Relaxed crystal structures

RbNdZnSe3 (Cmcm), relaxed in r2SCAN:
{"group": "Cmcm", "cell": {"a": 4.242, "b": 15.254, "c": 11.291}, "sites": [["Rb", "4c", 0, 0.2559, 0.25], ["Nd", "4a", 0, 0, 0], ["Zn", "4c", 0, 0.538, 0.25], ["Se", "4c", 0, 0.9398, 0.25], ["Se", "8f", 0, 0.3752, 0.5693]]}

CsNdZnSe3 (Cmcm), relaxed in r2SCAN:
{"group": "Cmcm", "cell": {"a": 4.259, "b": 16.049, "c": 11.303}, "sites": [["Cs", "4c", 0, 0.2586, 0.25], ["Nd", "4a", 0, 0, 0], ["Zn", "4c", 0, 0.5391, 0.25], ["Se", "4c", 0, 0.9458, 0.25], ["Se", "8f", 0, 0.3809, 0.5671]]}
